Relaxed structures from a DFT study of W on Si's site in SiC (P63mc)

They can include metastable forms and reference structures, such as a clean host or a free molecule. Learned potentials proposed many of the starting structures, and made any amorphous part.

A periodic cell (C200Si199W, net moment 2 μB), relaxed in HSE06:
400
Lattice="15.3638 0 0 -7.6819 13.3055 0 0 0 20.1123" pbc="T T T"
Si 0 0 -0.001
Si 3.073 0 0
Si 6.145 0 0
Si -1.537 2.662 -0.001
Si 1.537 2.661 -0.001
Si 4.609 2.661 -0.001
Si 7.682 2.662 -0.001
Si 10.755 2.662 -0.001
Si -3.073 5.322 -0.002
Si 9.218 5.322 -0.001
Si -4.609 7.983 -0.001
Si -6.146 10.645 -0.001
Si -3.073 10.645 -0.001
C 0 0 1.886
C 3.073 0 1.886
C 6.145 0 1.886
C 9.219 0.001 1.883
C 12.29 0.001 1.883
C -1.537 2.662 1.884
C 1.537 2.661 1.886
C 4.608 2.661 1.886
C 7.682 2.662 1.884
C 10.755 2.662 1.885
C -3.073 5.322 1.885
C -0.001 5.323 1.883
C 3.073 5.324 1.882
C 6.146 5.323 1.883
C 9.218 5.322 1.885
C -4.609 7.983 1.884
C -1.536 7.983 1.883
C 1.536 7.984 1.883
C 4.609 7.984 1.883
C 7.682 7.983 1.883
C -6.146 10.645 1.886
C -3.073 10.645 1.886
C 0.001 10.644 1.882
C 3.073 10.644 1.883
C 6.144 10.644 1.882
Si -0.001 1.775 2.512
Si 3.073 1.773 2.516
Si 6.146 1.775 2.512
Si 9.218 1.774 2.513
Si 12.291 1.774 2.513
Si -1.537 4.436 2.513
Si 1.536 4.437 2.51
Si 4.609 4.437 2.51
Si 7.682 4.436 2.513
Si 10.755 4.435 2.513
Si -3.073 7.096 2.513
Si 0 7.097 2.511
Si 3.073 7.097 2.512
Si 6.145 7.097 2.511
Si 9.218 7.096 2.513
Si -4.609 9.756 2.512
Si -1.535 9.757 2.51
Si 1.537 9.757 2.512
Si 4.609 9.757 2.512
Si 7.68 9.757 2.51
Si -6.144 12.42 2.516
Si -3.074 12.42 2.516
Si 0.002 12.418 2.51
Si 3.073 12.418 2.511
Si 6.144 12.418 2.51
C -0.001 1.775 4.403
C 3.073 1.772 4.412
C 6.147 1.775 4.403
C 9.218 1.774 4.405
C 12.291 1.774 4.405
C -1.536 4.436 4.405
C 1.537 4.44 4.399
C 4.609 4.44 4.399
C 7.682 4.436 4.405
C 10.755 4.435 4.405
C -3.073 7.096 4.405
C 0.001 7.097 4.402
C 3.073 7.098 4.404
C 6.144 7.097 4.402
C 9.218 7.096 4.405
C -4.609 9.756 4.403
C -1.533 9.756 4.399
C 1.537 9.757 4.404
C 4.608 9.757 4.404
C 7.678 9.756 4.399
C -6.144 12.42 4.412
C -3.074 12.42 4.412
C 0.003 12.416 4.399
C 3.073 12.418 4.402
C 6.142 12.416 4.399
Si 3.073 0 5.044
Si 9.22 -0.001 5.024
Si 12.289 -0.001 5.024
Si -1.537 2.662 5.026
Si 1.534 2.668 5.018
Si 4.611 2.668 5.018
Si 7.682 2.662 5.026
Si 10.755 2.661 5.026
Si -3.073 5.323 5.026
Si 0 5.324 5.024
Si 3.073 5.325 5.024
Si 6.145 5.324 5.024
Si 9.218 5.323 5.026
Si -4.609 7.983 5.026
Si -1.535 7.983 5.024
Si 1.537 7.984 5.025
Si 4.609 7.984 5.025
Si 7.68 7.983 5.024
Si -3.068 10.64 5.018
Si 0.002 10.644 5.024
Si 3.073 10.644 5.025
Si 6.144 10.644 5.024
Si 9.213 10.64 5.018
Si -1.53 13.304 5.018
Si 7.675 13.304 5.018
C -1.538 2.662 6.913
C 1.533 2.676 6.898
C 4.612 2.676 6.898
C 7.683 2.662 6.913
C 10.755 2.661 6.913
C -3.073 5.323 6.912
C 0 5.327 6.909
C 3.073 5.324 6.911
C 6.146 5.327 6.909
C 9.218 5.323 6.912
C -4.609 7.982 6.913
C -1.533 7.981 6.909
C 1.537 7.984 6.911
C 4.608 7.984 6.911
C 7.678 7.981 6.909
C -3.062 10.634 6.898
C 0.001 10.644 6.911
C 3.073 10.644 6.911
C 6.144 10.644 6.911
C 9.207 10.634 6.898
C -1.522 13.301 6.898
C 1.54 13.304 6.909
C 4.605 13.304 6.909
C 7.667 13.301 6.898
C 3.073 0 6.965
Si 1.495 0.911 7.52
Si 4.65 0.911 7.52
Si 7.691 0.887 7.54
Si 10.755 0.886 7.54
Si 13.818 0.887 7.54
Si 9.219 3.549 7.542
Si 12.29 3.549 7.542
Si -0.004 3.557 7.54
Si 3.073 3.55 7.538
Si 6.149 3.557 7.54
Si -1.536 6.21 7.54
Si 1.536 6.211 7.54
Si 4.609 6.211 7.54
Si 7.681 6.21 7.54
Si 10.755 6.208 7.542
Si -3.068 8.863 7.54
Si 0.001 8.87 7.54
Si 3.073 8.871 7.541
Si 6.144 8.87 7.54
Si 9.213 8.863 7.54
Si -4.609 11.484 7.52
Si -1.535 11.531 7.538
Si 1.538 11.531 7.54
Si 4.608 11.531 7.54
Si 7.68 11.531 7.538
C 7.715 0.889 9.432
C 10.755 0.888 9.432
C 13.794 0.889 9.432
C 1.387 0.973 9.383
C 4.758 0.973 9.383
C -0.019 3.576 9.432
C 3.073 3.55 9.432
C 6.164 3.576 9.432
C 9.222 3.55 9.433
C 12.287 3.55 9.433
C -1.538 6.209 9.432
C 1.536 6.212 9.433
C 4.609 6.212 9.433
C 7.683 6.209 9.432
C 10.755 6.205 9.433
C -3.058 8.841 9.432
C 9.203 8.841 9.432
C 0.002 8.869 9.433
C 3.073 8.871 9.433
C 6.143 8.869 9.433
C -4.609 11.36 9.383
C -1.535 11.531 9.432
C 1.539 11.531 9.433
C 4.607 11.531 9.433
C 7.68 11.531 9.432
W 3.073 0 9.935
Si 6.192 0.003 10.061
Si 9.231 -0.001 10.057
Si 12.278 -0.001 10.057
Si 15.317 0.003 10.061
Si 1.51 2.701 10.061
Si 4.635 2.701 10.061
Si 7.688 2.665 10.054
Si 10.755 2.662 10.055
Si 13.821 2.665 10.054
Si -3.073 5.322 10.055
Si -0.005 5.335 10.057
Si 3.073 5.327 10.055
Si 6.151 5.335 10.057
Si 9.218 5.322 10.055
Si -1.529 7.973 10.057
Si 1.538 7.985 10.055
Si 4.607 7.984 10.055
Si 7.674 7.973 10.057
Si 10.755 7.976 10.054
Si -3.052 10.603 10.061
Si 0.004 10.642 10.055
Si 3.073 10.643 10.055
Si 6.141 10.642 10.055
Si 9.197 10.603 10.061
C 6.152 -0.001 11.945
C 9.221 -0.001 11.944
C 12.288 -0.001 11.944
C 15.358 -0.001 11.945
C -1.537 2.662 11.941
C 1.534 2.667 11.945
C 4.611 2.667 11.945
C 7.682 2.662 11.941
C 10.755 2.661 11.941
C -3.073 5.323 11.941
C 0 5.326 11.944
C 3.073 5.324 11.942
C 6.146 5.326 11.944
C 9.218 5.323 11.941
C -4.609 7.983 11.941
C -1.534 7.982 11.944
C 1.537 7.984 11.942
C 4.609 7.984 11.942
C 7.679 7.982 11.944
C -3.069 10.64 11.945
C 0.001 10.644 11.942
C 3.073 10.644 11.942
C 6.144 10.644 11.942
C 9.214 10.64 11.945
C 3.073 0 12.007
Si -0.001 1.775 12.572
Si 3.073 1.782 12.582
Si 6.146 1.775 12.572
Si 9.219 1.774 12.57
Si 12.29 1.774 12.57
Si -1.536 4.436 12.57
Si 1.535 4.439 12.574
Si 4.61 4.439 12.574
Si 7.682 4.436 12.57
Si 10.755 4.435 12.57
Si -3.072 7.096 12.57
Si 0.001 7.097 12.574
Si 3.073 7.097 12.571
Si 6.144 7.097 12.574
Si 9.218 7.096 12.57
Si -4.609 9.757 12.572
Si -1.534 9.755 12.574
Si 1.537 9.757 12.571
Si 4.608 9.757 12.571
Si 7.679 9.755 12.574
Si -6.152 12.415 12.582
Si -3.066 12.415 12.582
Si 0.004 12.418 12.574
Si 3.073 12.417 12.574
Si 6.141 12.418 12.574
C 0 1.774 14.464
C 3.073 1.783 14.474
C 6.145 1.774 14.464
C 9.218 1.774 14.462
C 12.291 1.774 14.462
C -1.536 4.435 14.462
C 1.536 4.438 14.465
C 4.61 4.438 14.465
C 7.682 4.435 14.462
C 10.755 4.435 14.462
C -3.073 7.097 14.462
C 0 7.097 14.465
C 3.073 7.097 14.463
C 6.145 7.097 14.465
C 9.218 7.097 14.462
C -4.609 9.758 14.464
C -1.535 9.756 14.465
C 1.537 9.757 14.463
C 4.609 9.757 14.463
C 7.68 9.756 14.465
C -6.153 12.415 14.474
C -3.066 12.415 14.474
C 0.002 12.418 14.465
C 3.073 12.418 14.465
C 6.143 12.418 14.465
Si 3.073 0 15.082
Si 6.148 0 15.088
Si 9.219 0 15.085
Si 12.29 0 15.085
Si 15.361 0 15.088
Si -1.536 2.661 15.084
Si 1.536 2.664 15.088
Si 4.61 2.664 15.088
Si 7.682 2.661 15.084
Si 10.755 2.661 15.083
Si -3.073 5.322 15.083
Si -0.001 5.323 15.085
Si 3.073 5.324 15.085
Si 6.146 5.323 15.085
Si 9.218 5.322 15.083
Si -4.609 7.984 15.084
Si -1.536 7.983 15.085
Si 1.537 7.984 15.085
Si 4.609 7.984 15.085
Si 7.682 7.983 15.085
Si -3.071 10.643 15.088
Si 0.001 10.644 15.086
Si 3.073 10.644 15.085
Si 6.144 10.644 15.086
Si 9.216 10.643 15.088
C -0.002 0.001 16.973
C 3.073 0 16.97
C 6.147 0.001 16.973
C 9.218 0.001 16.971
C 12.291 0.001 16.971
C -1.537 2.662 16.97
C 1.535 2.662 16.973
C 4.61 2.662 16.973
C 7.682 2.662 16.97
C 10.755 2.662 16.969
C -3.073 5.322 16.969
C -0.001 5.322 16.971
C 3.073 5.323 16.971
C 6.146 5.322 16.971
C 9.218 5.322 16.969
C -4.609 7.983 16.97
C -1.537 7.983 16.971
C 1.536 7.984 16.97
C 4.609 7.984 16.97
C 7.682 7.983 16.971
C -6.146 10.643 16.973
C -3.073 10.643 16.973
C 0 10.645 16.971
C 3.073 10.645 16.97
C 6.145 10.645 16.971
Si 1.536 0.887 17.599
Si 4.609 0.887 17.599
Si 7.682 0.888 17.6
Si 10.755 0.888 17.598
Si 13.827 0.888 17.6
Si -0.001 3.549 17.6
Si 3.073 3.548 17.6
Si 6.146 3.549 17.6
Si 9.218 3.549 17.598
Si 12.291 3.549 17.598
Si -1.537 6.209 17.598
Si 1.536 6.21 17.598
Si 4.609 6.21 17.598
Si 7.682 6.209 17.598
Si 10.755 6.209 17.598
Si -3.073 8.87 17.6
Si 0 8.87 17.598
Si 3.073 8.871 17.598
Si 6.146 8.87 17.598
Si 9.218 8.87 17.6
Si -4.609 11.532 17.599
Si -1.536 11.532 17.6
Si 1.536 11.532 17.598
Si 4.609 11.532 17.598
Si 7.682 11.532 17.6
C 1.536 0.887 19.492
C 4.609 0.887 19.492
C 7.682 0.888 19.491
C 10.755 0.888 19.49
C 13.827 0.888 19.491
C 0 3.548 19.491
C 3.073 3.548 19.491
C 6.146 3.548 19.491
C 9.218 3.548 19.49
C 12.291 3.548 19.49
C -1.537 6.209 19.49
C 1.536 6.21 19.49
C 4.609 6.21 19.49
C 7.682 6.209 19.49
C 10.755 6.209 19.49
C -3.073 8.87 19.491
C 0 8.87 19.49
C 3.073 8.871 19.49
C 6.146 8.87 19.49
C 9.218 8.87 19.491
C -4.609 11.532 19.492
C -1.536 11.532 19.491
C 1.537 11.532 19.49
C 4.609 11.532 19.49
C 7.682 11.532 19.491
Si 9.219 0.001 20.11
Si 12.29 0.001 20.11
Si -0.001 5.323 20.11
Si 3.073 5.323 20.11
Si 6.146 5.323 20.11
Si -1.537 7.983 20.11
Si 1.536 7.984 20.11
Si 4.609 7.984 20.11
Si 7.682 7.983 20.11
Si 0 10.644 20.11
Si 3.073 10.645 20.11
Si 6.145 10.644 20.11

A periodic cell (C200Si199W, charge +2), relaxed in DD-r2SCAN (15.1% exact exchange):
400
Lattice="15.3472 0 0 -7.6736 13.291 0 0 0 20.0951" pbc="T T T"
C 3.069 0 1.882
C 6.138 0 1.882
C 12.277 -0.001 1.882
C 1.535 2.658 1.883
C 4.604 2.659 1.882
C 7.672 2.658 1.883
C 10.741 2.651 1.88
C 13.814 2.651 1.88
C -3.07 5.317 1.904
C 0.007 5.32 1.88
C 3.071 5.318 1.881
C 6.137 5.318 1.881
C 9.2 5.319 1.88
C -1.529 7.98 1.88
C 1.536 7.976 1.882
C 4.604 7.976 1.882
C 7.672 7.976 1.882
C 10.736 7.98 1.88
C -3.07 10.634 1.883
C 0.001 10.634 1.881
C 3.07 10.633 1.882
C 6.138 10.633 1.882
C 9.206 10.634 1.881
C -7.674 13.289 1.881
C 1.534 13.289 1.881
Si 0.008 1.764 2.505
Si 3.072 1.771 2.509
Si 6.135 1.771 2.509
Si 9.199 1.764 2.505
Si 12.277 1.762 2.502
Si -1.509 4.416 2.452
Si 1.546 4.427 2.505
Si 4.604 4.429 2.508
Si 7.661 4.427 2.505
Si 10.716 4.416 2.452
Si -3.07 7.119 2.452
Si 0.008 7.094 2.503
Si 3.072 7.09 2.508
Si 6.135 7.09 2.508
Si 9.199 7.094 2.503
Si 1.536 9.75 2.508
Si 4.604 9.747 2.51
Si 7.671 9.75 2.508
Si -4.608 9.759 2.505
Si -1.532 9.759 2.505
Si -6.138 12.406 2.508
Si -3.07 12.409 2.509
Si -0.002 12.406 2.508
Si 3.068 12.402 2.508
Si 6.139 12.402 2.508
C 0.01 1.762 4.399
C 3.071 1.771 4.401
C 6.137 1.771 4.401
C 9.197 1.761 4.399
C 12.277 1.766 4.399
C -1.46 4.387 4.381
C 1.549 4.427 4.399
C 4.604 4.428 4.4
C 7.658 4.427 4.399
C 10.667 4.387 4.381
C 0.006 7.092 4.4
C 3.071 7.089 4.401
C 6.136 7.089 4.401
C 9.202 7.092 4.4
C -3.07 7.176 4.381
C 1.535 9.749 4.401
C 4.604 9.747 4.402
C 7.672 9.749 4.401
C -4.609 9.762 4.399
C -1.531 9.762 4.399
C -6.137 12.406 4.4
C -3.07 12.407 4.401
C -0.003 12.406 4.4
C 3.068 12.403 4.401
C 6.14 12.403 4.401
Si 3.07 0.001 5.025
Si 6.137 0.001 5.025
Si 10.728 2.592 5.04
Si 13.826 2.592 5.04
Si 1.545 2.653 5.027
Si 4.604 2.657 5.025
Si 7.663 2.653 5.027
W -3.07 5.317 4.963
Si 0.065 5.338 5.04
Si 3.082 5.32 5.027
Si 6.125 5.32 5.027
Si 9.143 5.338 5.04
Si -1.484 8.021 5.04
Si 1.551 7.985 5.026
Si 4.604 7.978 5.025
Si 7.656 7.985 5.026
Si 10.692 8.021 5.04
Si -3.07 10.645 5.027
Si 0.009 10.643 5.027
Si 3.072 10.632 5.025
Si 6.136 10.632 5.025
Si 9.198 10.643 5.027
Si 1.531 13.278 5.027
Si 4.604 13.272 5.026
Si 7.677 13.278 5.026
C 3.069 0.001 6.907
C 6.138 0.001 6.907
C -1.531 2.652 6.909
C 1.535 2.658 6.907
C 4.604 2.658 6.907
C 7.672 2.658 6.907
C 10.738 2.652 6.909
C -3.07 5.317 6.916
C 0.007 5.317 6.909
C 3.072 5.317 6.908
C 6.136 5.317 6.908
C 9.2 5.317 6.909
C -4.608 7.982 6.909
C -1.532 7.982 6.909
C 1.536 7.976 6.908
C 4.604 7.975 6.908
C 7.671 7.976 6.909
C -6.141 10.636 6.908
C -3.07 10.635 6.907
C 0.001 10.636 6.908
C 3.069 10.633 6.908
C 6.138 10.633 6.908
C -7.673 13.289 6.908
C 1.533 13.289 6.908
C 4.604 13.289 6.908
Si 1.537 0.884 7.541
Si 4.604 0.886 7.54
Si 7.67 0.884 7.541
Si 10.739 0.869 7.547
Si 13.815 0.869 7.547
Si 0.01 3.539 7.545
Si 3.073 3.544 7.541
Si 6.135 3.544 7.541
Si 9.197 3.539 7.545
Si 1.551 6.209 7.547
Si 4.604 6.205 7.542
Si 7.656 6.209 7.547
Si -3.07 8.873 7.545
Si 0.013 8.873 7.547
Si 3.073 8.863 7.542
Si 6.134 8.864 7.542
Si 9.194 8.873 7.547
Si -4.606 11.523 7.541
Si -1.534 11.523 7.541
Si 1.536 11.518 7.542
Si 4.604 11.514 7.542
Si 7.671 11.518 7.542
Si 12.277 3.491 7.556
Si -1.489 6.23 7.556
Si 10.696 6.23 7.556
C 1.534 0.886 9.427
C 4.604 0.886 9.426
C 7.673 0.886 9.427
C 10.742 0.885 9.429
C 13.812 0.885 9.429
C 0 3.544 9.426
C 3.069 3.545 9.427
C 6.138 3.545 9.427
C 9.207 3.544 9.426
C 12.277 3.544 9.425
C -1.535 6.203 9.425
C 1.535 6.203 9.429
C 4.604 6.203 9.428
C 7.672 6.203 9.429
C 10.742 6.203 9.425
C -3.07 8.862 9.426
C 0.001 8.862 9.429
C 3.069 8.861 9.428
C 6.138 8.861 9.428
C 9.207 8.862 9.429
C -4.605 11.519 9.427
C -1.535 11.519 9.427
C 1.534 11.519 9.428
C 4.604 11.519 9.428
C 7.673 11.519 9.428
Si 3.07 0.001 10.051
Si 6.137 0.001 10.051
Si -1.529 2.654 10.054
Si 1.538 2.656 10.052
Si 4.604 2.657 10.051
Si 7.669 2.656 10.052
Si 10.736 2.654 10.055
Si -3.07 5.317 10.053
Si 0.007 5.314 10.055
Si 3.072 5.316 10.053
Si 6.135 5.316 10.053
Si 9.2 5.314 10.055
Si -4.606 7.983 10.055
Si -1.534 7.983 10.054
Si 1.537 7.977 10.054
Si 4.604 7.975 10.053
Si 7.67 7.977 10.054
Si -6.14 10.636 10.053
Si -3.07 10.638 10.052
Si 0 10.636 10.053
Si 3.069 10.633 10.053
Si 6.138 10.633 10.053
Si -7.672 13.29 10.053
Si 1.532 13.29 10.053
Si 4.604 13.288 10.054
C -0.001 0 11.933
C 3.069 0 11.932
C 6.138 0 11.932
C 9.208 0 11.933
C 12.277 0 11.933
C -1.536 2.659 11.931
C 1.534 2.659 11.932
C 4.603 2.659 11.932
C 7.673 2.659 11.932
C 10.743 2.659 11.931
C -3.07 5.317 11.928
C -0.001 5.317 11.931
C 3.069 5.317 11.933
C 6.138 5.317 11.933
C 9.208 5.317 11.931
C -4.605 7.974 11.931
C -1.535 7.974 11.931
C 1.534 7.975 11.933
C 4.603 7.975 11.933
C 7.673 7.975 11.933
C -6.14 10.633 11.933
C -3.07 10.633 11.932
C -0.001 10.633 11.933
C 3.069 10.633 11.933
C 6.138 10.633 11.933
Si 0.001 1.772 12.562
Si 3.069 1.772 12.562
Si 6.137 1.772 12.562
Si 9.206 1.772 12.562
Si 12.277 1.771 12.562
Si -1.535 4.43 12.562
Si 1.536 4.43 12.562
Si 4.603 4.43 12.562
Si 7.671 4.43 12.562
Si 10.742 4.43 12.562
Si -3.07 7.09 12.561
Si 0.001 7.09 12.562
Si 3.07 7.089 12.563
Si 6.137 7.089 12.563
Si 9.206 7.09 12.562
Si -4.605 9.749 12.562
Si -1.535 9.749 12.562
Si 1.534 9.748 12.563
Si 4.603 9.747 12.563
Si 7.672 9.748 12.563
Si -6.139 12.406 12.562
Si -3.07 12.406 12.562
Si -0.001 12.406 12.562
Si 3.068 12.405 12.563
Si 6.139 12.405 12.563
C -0.001 1.773 14.45
C 12.277 1.773 14.45
C -1.536 4.431 14.449
C 1.534 4.431 14.45
C 10.743 4.431 14.449
C -3.07 7.089 14.449
C -0.001 7.089 14.45
C 9.208 7.089 14.45
C -4.605 9.747 14.45
C -1.535 9.747 14.45
C 3.069 1.773 14.45
C 6.138 1.773 14.45
C 9.208 1.773 14.45
C 4.604 4.431 14.45
C 7.673 4.431 14.45
C 3.069 7.089 14.45
C 6.138 7.089 14.451
C 1.534 9.747 14.45
C 4.603 9.747 14.451
C 7.673 9.747 14.45
C -6.139 12.405 14.45
C -3.07 12.405 14.45
C -0.001 12.405 14.45
C 3.069 12.405 14.45
C 6.138 12.405 14.45
Si -0.001 0 15.07
Si 3.069 0 15.07
Si 6.138 0 15.07
Si 9.208 0 15.07
Si 12.277 -0.001 15.07
Si -1.535 2.658 15.069
Si 1.535 2.658 15.07
Si 4.604 2.659 15.07
Si 7.672 2.658 15.07
Si 10.742 2.658 15.069
Si -3.07 5.317 15.069
Si 0 5.317 15.069
Si 3.069 5.317 15.07
Si 6.138 5.317 15.07
Si 9.207 5.317 15.069
Si -4.605 7.975 15.069
Si -1.535 7.975 15.069
Si 1.535 7.976 15.07
Si 4.604 7.975 15.07
Si 7.672 7.976 15.07
Si -6.14 10.634 15.07
Si -3.07 10.634 15.07
Si 0 10.634 15.07
Si 3.069 10.633 15.07
Si 6.138 10.633 15.07
C 0 0 16.955
C 3.069 0 16.955
C 6.138 0 16.955
C 9.207 0 16.955
C 12.277 0 16.954
C -1.535 2.659 16.955
C 1.534 2.658 16.954
C 4.604 2.659 16.955
C 7.673 2.658 16.955
C 10.742 2.659 16.955
C -3.07 5.317 16.955
C -0.001 5.317 16.955
C 3.069 5.317 16.954
C 6.138 5.317 16.955
C 9.208 5.317 16.955
C -4.605 7.975 16.955
C -1.535 7.975 16.955
C 1.534 7.975 16.954
C 4.604 7.975 16.955
C 7.673 7.975 16.954
C -6.139 10.634 16.955
C -3.07 10.634 16.954
C -0.001 10.633 16.955
C 3.069 10.633 16.955
C 6.138 10.633 16.955
Si 1.535 0.886 17.58
Si 4.604 0.886 17.581
Si 7.672 0.886 17.58
Si 10.742 0.885 17.578
Si 13.812 0.885 17.578
Si 0.001 3.544 17.577
Si 3.07 3.545 17.58
Si 6.138 3.545 17.58
Si 9.206 3.544 17.577
Si 12.277 3.544 17.576
Si -1.535 6.203 17.576
Si 1.536 6.204 17.578
Si 4.604 6.203 17.58
Si 7.671 6.204 17.578
Si 10.742 6.203 17.576
Si -3.07 8.863 17.577
Si 0.001 8.862 17.578
Si 3.07 8.862 17.58
Si 6.138 8.862 17.58
Si 9.206 8.862 17.578
Si -4.605 11.52 17.58
Si -1.535 11.52 17.58
Si 1.534 11.519 17.58
Si 4.604 11.518 17.58
Si 7.673 11.519 17.58
C 1.534 0.886 19.473
C 4.604 0.886 19.473
C 7.673 0.886 19.473
C 10.743 0.884 19.472
C 13.812 0.884 19.472
C 0 3.544 19.472
C 3.069 3.545 19.473
C 6.138 3.545 19.473
C 9.207 3.544 19.472
C 12.277 3.544 19.475
C -1.535 6.203 19.475
C 1.536 6.204 19.472
C 4.604 6.204 19.472
C 7.671 6.204 19.472
C 10.742 6.203 19.475
C -3.07 8.862 19.472
C 0.001 8.862 19.472
C 3.069 8.861 19.473
C 6.138 8.861 19.473
C 9.206 8.862 19.472
C -4.605 11.519 19.473
C -1.535 11.519 19.473
C 1.535 11.519 19.472
C 4.604 11.519 19.473
C 7.673 11.519 19.472
Si 3.07 0.001 20.09
Si 6.138 0.001 20.09
Si -1.532 2.653 20.078
Si 1.537 2.657 20.088
Si 4.604 2.658 20.09
Si 7.67 2.657 20.088
Si 10.739 2.653 20.078
Si -3.07 5.317 20.074
Si 0.006 5.317 20.078
Si 3.071 5.316 20.088
Si 6.136 5.317 20.088
Si 9.201 5.317 20.078
Si -4.608 7.981 20.078
Si -1.532 7.981 20.078
Si 1.537 7.977 20.088
Si 4.604 7.975 20.09
Si 7.67 7.977 20.088
Si -6.14 10.636 20.088
Si -3.07 10.637 20.088
Si 0 10.636 20.088
Si 3.069 10.633 20.09
Si 6.138 10.633 20.09
Si -7.672 13.289 20.088
Si 1.533 13.289 20.088
Si 4.604 13.288 20.088
